Relaxed point defects in OSr4Sb2 (I4/mmm)

Each is one defect in a periodic cell, named by the atoms that it adds and removes. Nearby atoms may have rearranged, and its site needn't be the most stable one. Unless it was free, the lattice is the bulk crystal's, which may come from another functional.

One interstitial Sb atom (O8Sb17Sr32, charge -2, atomic moments summing to 0.2 μB), relaxed in r2SCAN+rVV10:
57
Lattice="-9.9145 0 0 0 -9.9145 0 -4.9573 -4.9573 17.2128" pbc="T T T"
Sr -4.732 -7.375 0.256
Sr -0.224 -7.379 0.256
Sb -7.432 -2.406 2.289
Sb -2.465 -2.388 2.333
Sb -7.437 -7.435 2.411
Sb -2.478 -8.688 2.563
Sb -2.483 -5.831 2.637
Sr -9.665 -10.076 3.12
Sr -5.205 -10.07 3.107
Sr -9.522 -4.757 3.212
Sr -5.357 -4.752 3.227
Sr -2.475 -7.358 5.532
Sr -2.489 -2.512 5.6
Sr -7.444 -7.284 5.817
Sr -7.434 -2.544 5.892
Sb -9.928 -9.892 6.341
Sb -4.953 -9.896 6.338
Sb -9.977 -4.914 6.414
Sb -4.901 -4.912 6.422
O -7.436 -12.367 8.551
Sr -7.438 -9.883 8.625
O -7.437 -7.393 8.58
Sr -9.928 -12.355 8.686
Sr -4.944 -12.354 8.693
Sr -12.393 -9.877 8.663
Sr -9.934 -7.406 8.667
Sr -4.94 -7.406 8.669
Sr -12.392 -4.925 8.745
Sr -7.438 -4.92 8.724
O -12.393 -12.349 8.911
O -12.394 -7.408 8.949
Sb -9.878 -9.884 11.012
Sb -4.995 -9.885 11.013
Sb -9.877 -4.914 11.043
Sb -4.994 -4.918 11.043
Sr -12.391 -12.351 11.509
Sr -12.392 -7.406 11.527
Sr -7.435 -7.41 11.526
Sr -7.434 -12.352 11.622
Sr -9.961 -9.934 14.346
Sr -4.912 -9.936 14.346
Sr -9.953 -4.85 14.368
Sr -4.916 -4.848 14.368
Sb -7.433 -7.386 14.72
Sb -12.394 -12.349 14.8
Sb -12.391 -7.394 14.799
Sb -7.436 -12.348 14.876
O -9.945 -9.867 16.832
O -4.926 -9.868 16.834
O -9.94 -4.918 16.877
O -4.929 -4.917 16.874
Sr -7.435 -9.687 16.979
Sr -7.433 -5.089 16.992
Sr -12.392 -14.711 17.095
Sr -12.393 -9.99 17.089
Sr -14.807 -7.399 17.149
Sr -9.974 -7.399 17.147

One interstitial Sr atom (O8Sb16Sr33, charge +2), relaxed in r2SCAN+rVV10:
57
Lattice="-9.9145 0 0 0 -9.9145 0 -4.9573 -4.9573 17.2128" pbc="T T T"
Sr -2.478 -4.959 0.03
O -9.879 -4.957 0.13
O -4.991 -4.956 0.134
Sb -7.436 -7.518 2.319
Sb -7.441 -2.396 2.318
Sb -2.477 -7.505 2.392
Sb -2.479 -2.416 2.39
Sr -9.506 -4.96 2.667
Sr -5.368 -4.955 2.666
Sr -9.878 -9.91 2.945
Sr -4.991 -9.918 2.936
Sr -2.478 -4.957 4.247
Sr -7.441 -7.466 5.737
Sr -7.434 -2.45 5.738
Sr -2.474 -7.813 5.903
Sr -2.482 -2.102 5.901
Sb -9.893 -4.96 6.143
Sb -4.974 -4.957 6.141
Sb -9.868 -9.918 6.243
Sb -4.997 -9.911 6.24
O -2.476 -7.468 8.427
O -7.435 -7.429 8.383
O -7.435 -2.489 8.376
O -2.479 -2.451 8.425
Sr -7.435 -4.958 8.547
Sr -2.478 -4.958 8.52
Sr -7.436 -9.916 8.59
Sr -9.896 -7.433 8.584
Sr -4.973 -7.432 8.581
Sr -9.897 -2.486 8.579
Sr -4.974 -2.483 8.583
Sr -12.391 -9.916 8.775
Sb -9.912 -4.961 10.931
Sb -4.958 -4.96 10.929
Sb -9.889 -9.917 10.953
Sb -4.981 -9.917 10.95
Sr -12.391 -12.449 11.552
Sr -7.435 -12.415 11.57
Sr -12.39 -7.385 11.552
Sr -7.43 -7.418 11.567
Sr -9.879 -9.913 14.225
Sr -4.996 -9.914 14.226
Sr -9.903 -4.956 14.326
Sr -4.972 -4.958 14.327
Sb -12.391 -12.379 14.799
Sb -7.435 -12.354 14.843
Sb -7.437 -7.47 14.843
Sb -12.394 -7.445 14.798
Sr -12.391 -9.914 16.986
O -9.908 -4.957 17.024
O -4.965 -4.956 17.013
Sr -12.394 -4.956 17.125
Sr -9.912 -12.408 17.167
Sr -4.958 -12.409 17.162
Sr -9.913 -7.421 17.163
Sr -4.96 -7.421 17.164
Sr -7.435 -4.958 17.168

One interstitial Sr atom (O8Sb16Sr33, charge +1, atomic moments summing to 0.3 μB), relaxed in r2SCAN+rVV10:
57
Lattice="-9.9145 0 0 0 -9.9145 0 -4.9573 -4.9573 17.2128" pbc="T T T"
O -9.878 -4.958 0.108
O -4.993 -4.956 0.113
Sr -2.48 -4.956 0.078
Sb -7.436 -7.538 2.305
Sb -7.433 -2.379 2.306
Sb -2.473 -7.517 2.391
Sb -2.48 -2.4 2.391
Sr -9.506 -4.968 2.689
Sr -5.366 -4.952 2.692
Sr -9.909 -9.906 2.971
Sr -4.962 -9.925 2.969
Sr -2.481 -4.959 4.244
Sr -7.443 -7.436 5.72
Sr -7.426 -2.479 5.72
Sr -2.468 -7.812 5.869
Sr -2.489 -2.102 5.87
Sb -9.884 -4.961 6.147
Sb -4.991 -4.957 6.146
Sb -9.858 -9.916 6.274
Sb -5.016 -9.913 6.272
O -7.435 -7.428 8.433
O -7.435 -2.488 8.432
O -2.476 -7.468 8.467
Sr -7.433 -4.958 8.538
Sr -2.478 -4.958 8.481
O -2.479 -2.45 8.467
Sr -7.433 -9.915 8.59
Sr -9.898 -7.426 8.589
Sr -4.969 -7.425 8.582
Sr -9.9 -2.489 8.582
Sr -4.97 -2.49 8.588
Sr -12.393 -9.916 8.768
Sb -9.909 -4.957 10.936
Sb -4.957 -4.96 10.938
Sb -9.888 -9.917 10.959
Sb -4.975 -9.914 10.96
Sr -12.393 -12.452 11.53
Sr -7.435 -12.415 11.549
Sr -12.393 -7.378 11.53
Sr -7.432 -7.414 11.549
Sr -9.87 -9.913 14.232
Sr -5.001 -9.914 14.232
Sr -9.901 -4.957 14.329
Sr -4.969 -4.958 14.326
Sb -12.393 -12.376 14.784
Sb -7.439 -12.352 14.83
Sb -12.398 -7.455 14.782
Sb -7.439 -7.481 14.832
Sr -12.392 -9.914 16.996
O -9.907 -4.956 16.957
O -4.965 -4.958 16.95
Sr -12.393 -4.957 17.127
Sr -9.908 -12.405 17.167
Sr -4.964 -12.406 17.163
Sr -9.908 -7.422 17.163
Sr -4.963 -7.423 17.167
Sr -7.436 -4.957 17.171

O in place of one Sb atom (O9Sb15Sr32, charge +1), loosely relaxed in r2SCAN+rVV10:
56
Lattice="-9.9145 0 0 0 -9.9145 0 -4.9573 -4.9573 17.2128" pbc="T T T"
Sr -7.433 -9.911 0.005
O -4.959 -9.913 0.015
Sr -2.486 -9.914 0.008
Sr -9.916 -7.429 0.015
Sr -4.96 -7.441 0.039
Sr -7.446 -4.961 0.036
Sr -2.473 -4.96 0.037
Sr -4.957 -2.47 0.029
Sr -0.004 -2.486 0.003
O -9.916 -4.956 0.088
O -4.96 -4.955 0.128
O -9.917 -9.916 0.236
Sb -7.449 -7.451 2.397
Sb -2.468 -7.452 2.389
Sb -7.45 -2.457 2.39
Sb -2.463 -2.46 2.394
Sr -9.916 -9.909 2.728
Sr -4.957 -4.959 2.82
Sr -4.957 -9.906 2.886
Sr -9.915 -4.96 2.868
Sr -7.273 -7.276 5.709
Sr -2.647 -7.269 5.694
Sr -7.267 -2.643 5.698
Sr -2.641 -2.638 5.715
Sb -4.958 -9.915 6.169
Sb -9.914 -4.955 6.155
Sb -4.954 -4.957 6.218
O -9.916 -9.912 7.56
O -7.431 -7.432 8.239
O -2.48 -7.43 8.242
O -7.431 -2.483 8.245
O -2.479 -2.481 8.247
Sr -9.912 -12.24 8.431
Sr -12.243 -9.913 8.431
Sr -7.586 -9.914 8.427
Sr -9.912 -7.585 8.434
Sr -4.957 -12.335 8.596
Sr -4.954 -7.49 8.595
Sr -12.331 -4.958 8.606
Sr -7.493 -4.956 8.605
Sb -4.948 -4.952 10.929
Sb -4.952 -9.914 10.961
Sb -9.913 -4.957 10.965
Sb -9.912 -9.914 11.085
Sr -12.349 -12.356 11.588
Sr -7.474 -12.36 11.588
Sr -12.35 -7.468 11.583
Sr -7.476 -7.468 11.585
Sr -4.959 -4.957 14.212
Sr -4.958 -9.912 14.292
Sr -9.917 -4.958 14.312
Sr -9.918 -9.913 14.354
Sb -12.411 -12.395 14.862
Sb -7.432 -12.396 14.869
Sb -12.41 -7.436 14.873
Sb -7.43 -7.434 14.872

O in place of one Sr atom (O9Sb16Sr31, charge -2), relaxed in r2SCAN+rVV10:
56
Lattice="-9.9145 0 0 0 -9.9145 0 -4.9573 -4.9573 17.2128" pbc="T T T"
Sr -9.773 -2.412 0.049
Sr -2.393 -9.88 0.133
Sr -7.446 -9.829 0.09
Sr -9.902 -7.413 0.061
Sr -2.385 -4.777 0.099
O -1.215 -3.329 1.732
Sb -7.339 -7.3 2.311
Sb -2.52 -7.265 2.357
Sb -7.214 -2.488 2.37
Sb -2.93 -2.505 2.535
Sr -4.975 -9.708 2.868
Sr -5.031 -5.011 3.034
Sr -9.834 -4.858 2.955
Sr -7.525 -7.466 5.56
Sr -2.384 -7.445 5.602
Sr -7.465 -2.334 5.61
Sr -2.435 -2.368 5.848
Sb -4.971 -9.827 6.244
Sb -9.887 -9.836 6.337
Sb -9.887 -4.912 6.273
Sb -4.988 -4.939 6.32
O -2.473 -12.334 8.47
Sr -4.957 -12.336 8.635
Sr -12.384 -4.908 8.627
Sr -7.428 -4.904 8.647
Sr -9.894 -12.326 8.657
Sr -7.433 -9.851 8.693
Sr -12.371 -9.848 8.666
Sr -9.898 -7.386 8.691
Sr -4.952 -7.381 8.65
O -7.424 -12.335 8.789
O -12.382 -7.377 8.81
O -7.424 -7.376 8.93
Sb -9.918 -9.879 11.042
Sb -4.922 -9.879 11.009
Sb -9.918 -4.876 11.028
Sb -4.921 -4.875 11.003
Sr -7.406 -12.343 11.534
Sr -12.384 -7.376 11.525
Sr -7.403 -7.368 11.533
Sr -12.38 -12.34 11.632
Sr -9.808 -9.855 14.381
Sr -4.93 -9.885 14.408
Sr -9.863 -4.888 14.417
Sr -4.932 -4.911 14.395
Sb -12.339 -12.383 14.849
Sb -7.378 -12.358 14.849
Sb -12.344 -7.356 14.804
Sb -7.379 -7.346 14.875
O -14.758 -9.927 16.888
O -9.856 -9.849 16.877
O -4.927 -4.909 16.868
O -9.877 -14.786 17.145
Sr -9.82 -12.294 17.14
Sr -12.321 -9.888 17.117
Sr -9.94 -7.383 17.121

O in place of one Sr atom (O9Sb16Sr31, charge -4), relaxed in r2SCAN+rVV10:
56
Lattice="-9.9145 0 0 0 -9.9145 0 -4.9573 -4.9573 17.2128" pbc="T T T"
Sr -7.419 -9.876 0.045
Sr -0.057 -7.487 0.094
Sr -4.931 -2.492 0.05
Sr -2.109 -0.539 0.624
O -1.366 -2.862 1.025
Sb -7.478 -2.546 2.22
Sb -7.359 -7.391 2.278
Sb -2.507 -7.264 2.363
Sr -5.068 -9.704 2.924
Sr -10.42 -4.056 2.865
Sr -5.103 -5.078 3.013
Sb -3.444 -2.44 3.064
Sr -7.259 -2.351 5.4
Sr -7.629 -7.406 5.48
Sr -2.366 -7.43 5.555
Sr -2.543 -2.303 5.942
Sb -9.893 -9.846 6.312
Sb -5.02 -9.742 6.328
Sb -5.024 -4.958 6.349
Sb -9.912 -4.873 6.256
Sr -9.89 -12.321 8.616
O -2.492 -12.324 8.643
Sr -12.4 -4.905 8.64
Sr -4.989 -12.331 8.702
Sr -12.392 -9.825 8.688
Sr -7.455 -9.846 8.666
Sr -9.911 -7.373 8.681
Sr -4.982 -7.362 8.68
Sr -7.456 -4.898 8.655
O -12.39 -7.364 8.843
O -7.436 -12.332 8.909
O -7.457 -7.369 8.945
Sb -9.935 -9.881 11.006
Sb -4.935 -9.874 10.989
Sb -9.926 -4.884 11.014
Sb -4.936 -4.88 11.002
Sr -7.46 -12.348 11.508
Sr -12.383 -7.357 11.495
Sr -7.429 -7.379 11.507
Sr -12.341 -12.371 11.555
Sr -4.892 -10.066 14.311
Sr -9.795 -9.889 14.381
Sr -4.99 -4.865 14.379
Sr -9.716 -4.981 14.501
Sb -12.131 -7.427 14.692
Sb -7.376 -7.409 14.734
Sb -12.269 -12.457 14.804
Sb -7.356 -12.377 14.779
O -4.83 -10.044 16.724
Sr -14.554 -7.495 16.803
O -4.871 -4.969 16.811
O -9.834 -9.916 16.903
Sr -9.671 -12.423 17.15
Sr -12.325 -10.03 17.144
Sr -7.304 -9.702 17.188
O -9.817 -4.983 17.155

O in place of one Sr atom (O9Sb16Sr31, charge -3, atomic moments summing to 0.4 μB), relaxed in r2SCAN+rVV10:
56
Lattice="-9.9145 0 0 0 -9.9145 0 -4.9573 -4.9573 17.2128" pbc="T T T"
Sr -2.375 -4.812 0.047
Sr -7.453 -9.841 0.108
Sr -9.903 -7.414 0.062
Sr -2.362 -9.934 0.212
O -1.189 -3.412 1.523
Sb -7.343 -7.277 2.322
Sb -7.327 -2.506 2.322
Sb -2.531 -7.272 2.361
Sb -2.883 -2.451 2.627
Sr -4.976 -9.794 2.9
Sr -5.004 -4.922 3.02
Sr -9.949 -4.742 2.991
Sr -7.524 -7.437 5.547
Sr -7.446 -2.32 5.545
Sr -2.389 -7.44 5.58
Sr -2.469 -2.34 5.787
Sb -9.879 -9.822 6.349
Sb -4.989 -9.795 6.283
Sb -9.879 -4.904 6.314
Sb -4.993 -4.925 6.326
Sr -4.957 -12.325 8.647
O -2.473 -12.325 8.562
Sr -12.384 -4.897 8.638
Sr -9.895 -12.319 8.657
Sr -12.374 -9.84 8.665
Sr -7.432 -9.841 8.7
Sr -9.894 -7.376 8.705
Sr -4.952 -7.366 8.667
Sr -7.425 -4.894 8.673
O -12.379 -7.367 8.834
O -7.422 -12.326 8.86
O -7.423 -7.366 8.953
Sb -9.919 -9.871 11.045
Sb -4.918 -9.872 11.003
Sb -9.916 -4.871 11.033
Sb -4.918 -4.867 11.003
Sr -7.423 -12.345 11.525
Sr -12.374 -7.361 11.519
Sr -7.411 -7.358 11.534
Sr -12.361 -12.348 11.592
Sr -9.82 -9.856 14.391
Sr -4.912 -9.931 14.359
Sr -9.843 -4.906 14.448
Sr -4.935 -4.9 14.395
Sb -12.314 -12.403 14.838
Sb -7.389 -12.385 14.842
Sb -12.302 -7.364 14.797
Sb -7.39 -7.354 14.856
O -14.738 -9.986 16.754
O -9.864 -9.858 16.894
O -4.92 -4.909 16.855
Sr -12.337 -9.902 17.125
O -9.869 -14.808 17.169
Sr -9.815 -12.314 17.178
Sr -14.717 -7.402 17.164
Sr -9.914 -7.397 17.198

Sb in place of one O atom (O7Sb17Sr32, charge -1), loosely relaxed in r2SCAN+rVV10:
56
Lattice="-9.9145 0 0 0 -9.9145 0 -4.9573 -4.9573 17.2128" pbc="T T T"
Sb 0 -9.914 0.001
Sr -7.381 -4.979 0.129
Sr -2.537 -4.934 0.133
Sr -7.107 -9.882 0.206
Sr -2.81 -9.944 0.196
O -9.924 -4.959 0.574
Sb -2.596 -7.428 2.445
Sb -7.326 -2.492 2.446
Sb -7.319 -7.422 2.458
Sb -2.598 -2.493 2.458
Sr -9.919 -4.96 2.947
Sr -9.917 -9.914 3.047
Sr -4.954 -4.956 2.986
Sr -4.954 -9.915 3.18
Sr -7.438 -7.414 5.743
Sr -2.481 -7.414 5.727
Sr -7.438 -2.502 5.714
Sr -2.483 -2.497 5.739
Sb -9.915 -9.915 6.286
Sb -4.961 -9.917 6.346
Sb -9.913 -4.953 6.263
Sb -4.96 -4.951 6.276
O -7.438 -12.396 8.637
Sr -12.377 -9.915 8.598
Sr -7.454 -9.914 8.601
Sr -9.916 -7.436 8.604
O -7.439 -7.433 8.568
Sr -4.958 -7.42 8.601
O -2.477 -7.433 8.602
Sr -12.393 -4.957 8.608
Sr -7.438 -4.957 8.611
Sr -9.914 -2.479 8.605
Sr -4.957 -2.494 8.606
O -2.476 -2.481 8.58
Sb -9.917 -9.914 10.941
Sb -4.954 -9.911 10.862
Sb -9.918 -4.962 10.939
Sb -4.955 -4.962 10.917
Sr -12.362 -12.397 11.493
Sr -7.465 -12.396 11.467
Sr -12.363 -7.433 11.479
Sr -7.463 -7.433 11.496
Sr -4.963 -9.911 14.048
Sr -9.919 -9.913 14.239
Sr -4.963 -4.955 14.163
Sr -9.924 -4.954 14.259
Sb -12.385 -12.277 14.765
Sb -7.447 -12.273 14.753
Sb -12.382 -7.553 14.758
Sb -7.445 -7.546 14.767
O -9.918 -4.954 16.635
Sr -4.99 -12.064 17.002
Sr -4.923 -7.765 17.013
Sr -9.894 -12.338 17.075
Sr -9.94 -7.492 17.077
O -9.919 -9.914 17.186

Sb in place of one Sr atom (O8Sb17Sr31, charge +1), loosely relaxed in r2SCAN+rVV10:
56
Lattice="-9.9145 0 0 0 -9.9145 0 -4.9573 -4.9573 17.2128" pbc="T T T"
Sr -9.872 -7.49 0.018
Sr -4.946 -7.46 0.04
Sr -7.407 -4.964 0.04
Sr -2.438 -4.966 0.045
Sr -4.948 -2.493 0.039
O -4.948 -0.015 0.005
Sr -7.473 -9.939 0.098
O -9.888 -4.967 0.101
Sr -9.867 -2.439 0.074
O -4.889 -4.992 0.414
Sb -7.435 -7.465 2.433
Sb -7.404 -2.496 2.394
Sb -2.36 -7.579 2.459
Sb -2.402 -2.38 2.465
Sr -4.99 -9.96 2.932
Sr -9.817 -4.94 2.908
Sr -5.018 -4.941 2.92
Sb -10.257 -9.774 3.164
Sr -7.419 -7.412 5.735
Sr -7.434 -2.482 5.69
Sr -2.526 -7.388 5.778
Sr -2.517 -2.509 5.764
Sb -9.965 -9.885 6.056
Sb -4.961 -9.902 6.213
Sb -4.965 -4.951 6.216
Sb -9.928 -4.949 6.208
O -7.453 -7.438 8.396
O -2.485 -7.433 8.443
O -7.456 -2.46 8.366
O -2.48 -2.468 8.41
Sr -7.402 -9.91 8.563
Sr -2.531 -9.911 8.57
Sr -9.923 -7.385 8.565
Sr -4.971 -7.42 8.583
Sr -7.438 -4.947 8.557
Sr -2.495 -4.949 8.59
Sr -9.92 -2.513 8.564
Sr -4.971 -2.48 8.565
Sb -9.918 -9.916 10.841
Sb -4.969 -9.915 10.975
Sb -9.911 -4.951 10.98
Sb -4.968 -4.95 10.965
Sr -12.405 -7.419 11.543
Sr -12.41 -12.406 11.555
Sr -7.418 -12.416 11.583
Sr -7.421 -7.412 11.564
Sr -9.899 -9.928 14.165
Sr -4.922 -4.973 14.335
Sr -4.943 -9.911 14.353
Sr -9.932 -4.965 14.377
Sb -12.332 -12.357 14.869
Sb -7.46 -12.347 14.881
Sb -12.336 -7.492 14.854
Sb -7.453 -7.498 14.869
O -4.941 -4.97 16.76
Sr -7.387 -4.98 17.173

Sb in place of one Sr atom (O8Sb17Sr31, charge -1), loosely relaxed in r2SCAN+rVV10:
56
Lattice="-9.9145 0 0 0 -9.9145 0 -4.9573 -4.9573 17.2128" pbc="T T T"
Sr -7.43 -9.915 0.116
Sr -9.847 -7.517 0.119
Sr -9.849 -2.409 0.116
Sb -2.507 -7.276 2.345
Sb -7.291 -2.558 2.329
Sb -7.281 -7.359 2.353
Sb -2.504 -2.646 2.37
Sr -4.911 -9.907 2.943
Sr -9.789 -4.959 2.878
Sr -4.998 -4.956 3.003
Sb -1.282 -9.917 3.381
Sr -7.499 -7.493 5.621
Sr -7.498 -2.42 5.59
Sr -2.52 -7.511 5.702
Sr -2.52 -2.409 5.713
Sb -9.936 -4.956 6.218
Sb -9.893 -9.923 6.297
Sb -5.027 -9.92 6.28
Sb -4.99 -4.958 6.278
Sr -9.932 -7.432 8.643
Sr -4.986 -7.436 8.64
Sr -7.461 -4.959 8.619
Sr -2.494 -4.964 8.607
Sr -9.93 -2.493 8.644
Sr -4.985 -2.488 8.641
O -2.499 -12.396 8.661
Sr -7.44 -9.918 8.692
Sr -2.51 -9.921 8.684
O -2.501 -7.445 8.662
O -7.458 -12.396 8.802
O -7.46 -7.438 8.753
Sb -9.938 -9.921 10.984
Sb -4.966 -9.919 11.018
Sb -9.936 -4.963 11.004
Sb -4.96 -4.961 10.975
Sr -12.397 -12.405 11.522
Sr -7.443 -12.409 11.515
Sr -12.397 -7.434 11.518
Sr -7.442 -7.434 11.518
Sr -9.867 -9.918 14.336
Sr -4.885 -4.955 14.343
Sr -4.903 -9.92 14.385
Sr -9.897 -4.955 14.372
Sb -12.348 -12.399 14.838
Sb -7.379 -12.402 14.835
Sb -12.347 -7.433 14.839
Sb -7.375 -7.429 14.833
O -4.894 -4.962 16.78
O -9.841 -9.916 16.889
Sr -7.369 -9.918 17.085
O -9.852 -4.961 17.124
Sr -9.875 -12.386 17.153
O -14.805 -9.92 17.152
Sr -12.322 -9.918 17.166
Sr -9.872 -7.452 17.159
Sr -7.34 -4.962 17.161

Sb in place of one Sr atom (O8Sb17Sr31, charge -3), relaxed in r2SCAN+rVV10:
56
Lattice="-9.9145 0 0 0 -9.9145 0 -4.9573 -4.9573 17.2128" pbc="T T T"
Sr -7.477 -9.903 0.125
Sr -9.905 -7.473 0.123
Sr -2.373 -9.908 0.153
Sr -9.912 -2.372 0.151
Sb -2.62 -7.197 2.233
Sb -7.205 -2.619 2.235
Sb -2.763 -2.765 2.252
Sb -7.351 -7.352 2.352
Sr -4.823 -9.973 2.869
Sr -9.971 -4.827 2.87
Sr -5.008 -5.006 3.028
Sb -10.824 -10.819 3.352
Sr -2.271 -7.769 5.34
Sr -7.778 -2.261 5.338
Sr -7.479 -7.468 5.6
Sr -2.445 -2.437 5.659
Sb -4.973 -9.901 6.242
Sb -9.911 -4.966 6.243
Sb -4.975 -4.963 6.294
Sb -9.816 -9.805 6.52
Sr -4.968 -12.382 8.607
Sr -4.924 -7.414 8.634
Sr -12.388 -4.964 8.607
Sr -7.419 -4.919 8.636
Sr -9.892 -12.365 8.714
Sr -12.371 -9.886 8.714
Sr -7.393 -9.889 8.747
Sr -9.894 -7.388 8.75
O -12.388 -12.382 8.789
O -7.397 -7.392 8.904
O -7.424 -12.372 8.959
O -12.379 -7.418 8.96
Sb -9.905 -9.902 11.041
Sb -4.924 -9.907 11.04
Sb -9.913 -4.918 11.04
Sb -4.936 -4.932 10.983
Sr -12.404 -12.402 11.496
Sr -7.399 -12.39 11.517
Sr -12.392 -7.397 11.519
Sr -7.388 -7.387 11.505
Sr -9.93 -9.924 14.304
Sr -4.927 -9.879 14.403
Sr -9.885 -4.921 14.404
Sr -4.939 -4.933 14.352
Sb -12.401 -12.399 14.826
Sb -7.399 -12.412 14.824
Sb -12.415 -7.395 14.824
Sb -7.386 -7.381 14.811
O -9.913 -9.91 16.77
O -4.928 -4.925 16.781
Sr -7.443 -9.919 17.029
Sr -9.922 -7.44 17.033
Sr -9.913 -12.367 17.137
Sr -12.37 -9.91 17.138
O -4.944 -9.882 17.105
O -9.884 -4.942 17.108

Sb in place of one Sr atom (O8Sb17Sr31, charge -5), loosely relaxed in r2SCAN+rVV10:
56
Lattice="-9.9145 0 0 0 -9.9145 0 -4.9573 -4.9573 17.2128" pbc="T T T"
Sr -7.553 -9.912 0.216
Sr -2.352 -9.908 0.222
Sr -9.915 -7.55 0.217
Sr -9.912 -2.348 0.226
Sb -7.211 -7.209 2.203
Sb -2.712 -7.201 2.202
Sb -7.19 -2.717 2.2
Sb -2.712 -2.705 2.201
Sr -4.956 -9.921 2.759
Sr -9.913 -4.939 2.756
Sr -4.956 -4.964 3.067
Sb -9.913 -9.962 3.347
Sr -2.087 -7.84 5.215
Sr -7.817 -2.113 5.239
Sr -7.817 -7.825 5.253
Sr -2.112 -2.119 5.268
Sb -4.961 -9.91 6.177
Sb -9.915 -4.971 6.179
Sb -4.963 -4.941 6.293
Sb -9.914 -9.919 6.809
Sr -4.957 -7.423 8.544
Sr -7.424 -4.958 8.55
Sr -2.491 -4.962 8.544
Sr -4.96 -2.489 8.55
Sr -9.914 -12.421 8.776
Sr -12.417 -9.915 8.778
Sr -7.411 -9.915 8.776
Sr -9.914 -7.414 8.778
O -12.412 -12.412 8.979
O -7.42 -12.411 8.989
O -12.412 -7.42 8.989
O -7.419 -7.418 8.984
Sb -4.956 -4.956 10.953
Sb -9.913 -9.918 11.106
Sb -4.956 -9.916 11.069
Sb -9.914 -4.958 11.071
Sr -12.428 -12.434 11.509
Sr -7.396 -12.431 11.512
Sr -12.43 -7.396 11.51
Sr -7.395 -7.399 11.509
Sr -9.915 -9.911 14.287
Sr -4.957 -4.951 14.327
Sr -4.956 -9.907 14.435
Sr -9.911 -4.952 14.441
Sb -12.43 -12.427 14.813
Sb -7.394 -12.426 14.815
Sb -12.431 -7.391 14.822
Sb -7.391 -7.39 14.814
O -9.913 -9.911 16.683
O -4.957 -4.946 16.69
Sr -9.916 -12.359 17.067
Sr -12.362 -9.914 17.067
Sr -7.464 -9.907 17.065
Sr -9.91 -7.463 17.064
O -4.955 -9.909 17.202
O -9.914 -4.954 17.189

Sb in place of one Sr atom (O8Sb17Sr31, charge -2, atomic moments summing to 0.4 μB), relaxed in r2SCAN+rVV10:
56
Lattice="-9.9145 0 0 0 -9.9145 0 -4.9573 -4.9573 17.2128" pbc="T T T"
Sr -7.469 -9.914 0.102
Sr -9.911 -7.526 0.128
Sr -9.916 -2.388 0.133
Sb -7.318 -7.357 2.348
Sb -2.548 -7.132 2.338
Sb -7.326 -2.568 2.321
Sb -2.548 -2.799 2.369
Sr -4.907 -9.91 2.857
Sr -9.843 -4.967 2.897
Sr -5.035 -4.959 3.043
Sb -1.528 -9.942 3.056
Sr -2.405 -7.62 5.572
Sr -7.489 -7.523 5.608
Sr -7.488 -2.392 5.58
Sr -2.4 -2.307 5.604
Sb -9.888 -4.958 6.235
Sb -4.985 -9.919 6.263
Sb -4.967 -4.961 6.291
Sb -9.842 -9.915 6.406
Sr -4.936 -7.436 8.628
Sr -12.376 -4.963 8.583
Sr -7.417 -4.961 8.63
Sr -4.936 -2.489 8.626
Sr -9.895 -12.397 8.676
Sr -12.368 -9.918 8.695
Sr -7.408 -9.919 8.718
Sr -9.897 -7.441 8.679
O -12.376 -12.397 8.799
O -12.377 -7.439 8.816
O -7.413 -12.404 8.871
O -7.414 -7.433 8.865
Sb -9.899 -9.917 11.039
Sb -4.925 -9.917 11.035
Sb -9.906 -4.955 11.014
Sb -4.922 -4.957 10.968
Sr -12.387 -12.41 11.509
Sr -7.4 -12.415 11.506
Sr -12.387 -7.427 11.507
Sr -7.4 -7.422 11.509
Sr -9.906 -9.92 14.347
Sr -4.892 -4.959 14.326
Sr -4.91 -9.916 14.412
Sr -9.92 -4.962 14.357
Sb -12.378 -12.414 14.846
Sb -7.413 -12.413 14.817
Sb -12.376 -7.42 14.849
Sb -7.405 -7.422 14.818
O -4.912 -4.957 16.736
O -9.894 -9.914 16.884
O -14.834 -9.916 17.109
Sr -7.405 -9.918 17.068
Sr -7.376 -4.955 17.129
Sr -9.902 -12.371 17.165
Sr -12.37 -9.916 17.156
Sr -9.902 -7.458 17.161
O -9.888 -4.958 17.202

Sb in place of one Sr atom (O8Sb17Sr31, charge -4, atomic moments summing to 0.3 μB), relaxed in r2SCAN+rVV10:
56
Lattice="-9.9145 0 0 0 -9.9145 0 -4.9573 -4.9573 17.2128" pbc="T T T"
Sr -7.484 -9.915 0.137
Sr -9.915 -7.478 0.133
Sr -2.361 -9.925 0.189
Sr -9.93 -2.365 0.18
Sb -2.636 -7.201 2.217
Sb -2.789 -2.791 2.24
Sb -7.208 -2.638 2.218
Sb -7.339 -7.339 2.326
Sr -4.81 -9.983 2.846
Sr -9.985 -4.807 2.849
Sr -5.008 -5.007 3.047
Sb -10.668 -10.671 3.313
Sr -2.196 -7.858 5.263
Sr -7.864 -2.192 5.262
Sr -7.502 -7.492 5.554
Sr -2.395 -2.386 5.557
Sb -4.978 -9.896 6.229
Sb -9.907 -4.972 6.231
Sb -4.973 -4.957 6.305
Sb -9.842 -9.83 6.617
Sr -4.964 -12.379 8.593
Sr -4.923 -7.414 8.624
Sr -12.387 -4.96 8.594
Sr -7.417 -4.918 8.627
Sr -9.892 -12.365 8.725
Sr -12.367 -9.886 8.731
O -12.388 -12.383 8.849
Sr -7.396 -9.892 8.76
Sr -9.897 -7.389 8.764
O -7.398 -7.391 8.93
O -7.419 -12.376 8.988
O -12.382 -7.412 8.994
Sb -4.935 -4.931 10.983
Sb -9.904 -9.902 11.07
Sb -4.927 -9.903 11.052
Sb -9.91 -4.918 11.054
Sr -12.401 -12.4 11.495
Sr -7.4 -12.388 11.521
Sr -12.394 -7.394 11.524
Sr -7.392 -7.39 11.505
Sr -9.934 -9.929 14.302
Sr -4.94 -9.88 14.425
Sr -9.88 -4.937 14.426
Sr -4.946 -4.941 14.355
Sb -12.41 -12.407 14.821
Sb -7.399 -12.421 14.828
Sb -12.423 -7.393 14.827
Sb -7.389 -7.386 14.809
O -9.934 -9.931 16.724
O -4.929 -4.923 16.76
Sr -9.916 -12.372 17.132
Sr -12.374 -9.913 17.131
Sr -7.468 -9.907 17.054
O -4.951 -9.886 17.118
Sr -9.91 -7.463 17.057
O -9.89 -4.948 17.127
